Relaxed surfaces of NdSb (Fm-3m)

Miller indices refer to the conventional cell with roughly a = 6.4 Å. A slab's termination, or an adsorbate's site, needn't be the most stable one. Unless it was free, the lattice is the bulk crystal's, which may come from another functional.

A (100) slab (5 Nd and 5 Sb atoms), relaxed in r2SCAN+rVV10:
10
Lattice="4.5041 0 0 0 4.5041 0 0 0 28.2594" pbc="T T F"
Sb 2.252 2.252 7.684
Nd 0 0 7.868
Nd 2.252 2.252 10.932
Sb 0 0 10.957
Nd 0 0 14.13
Sb 2.252 2.252 14.13
Sb 0 0 17.303
Nd 2.252 2.252 17.327
Nd 0 0 20.391
Sb 2.252 2.252 20.575
